Relaxed surfaces of BaTi2Bi2 (I4/mmm)

Miller indices refer to the conventional cell with roughly a = 4.5 Å, c = 14.3 Å. A slab's termination, or an adsorbate's site, needn't be the most stable one. Unless it was free, the lattice is the bulk crystal's, which may come from another functional.

A (001) slab (4 Ba, 8 Bi and 8 Ti atoms), relaxed in r2SCAN:
20
Lattice="6.2342 0 0 0 6.2342 0 0 0 31.2122" pbc="T T F"
Ba 3.117 0 8.499
Bi 0 0 9.876
Bi 3.117 3.117 9.876
Ti 1.7 1.417 11.762
Ti 4.534 1.417 11.762
Ti 1.7 4.817 11.762
Ti 4.534 4.817 11.762
Bi 0 3.117 13.374
Bi 3.117 0 13.864
Ba 0 0 15.606
Ba 3.117 3.117 15.606
Bi 0 3.117 17.349
Bi 3.117 0 17.842
Ti 1.417 1.7 19.451
Ti 4.817 1.7 19.451
Ti 1.417 4.534 19.451
Ti 4.817 4.534 19.451
Bi 0 0 21.338
Bi 3.117 3.117 21.338
Ba 0 3.117 22.715

A (001) slab (2 Ba, 4 Bi and 4 Ti atoms, net moment 0.2 μB), relaxed in r2SCAN with the first 5 atoms held:
10
Lattice="4.4082 0 0 0 4.4082 0 0 0 29.2493" pbc="T T F"
Ti 2.204 0 11.753
Ti 0 2.204 11.753
Bi 2.204 2.204 13.643
Ba 0 0 15.606
Bi 2.204 2.204 17.569
Ba 2.204 2.204 8.392
Bi 0 0 9.844
Ti 2.204 0 19.47
Ti 0 2.204 19.47
Bi 0 0 21.269
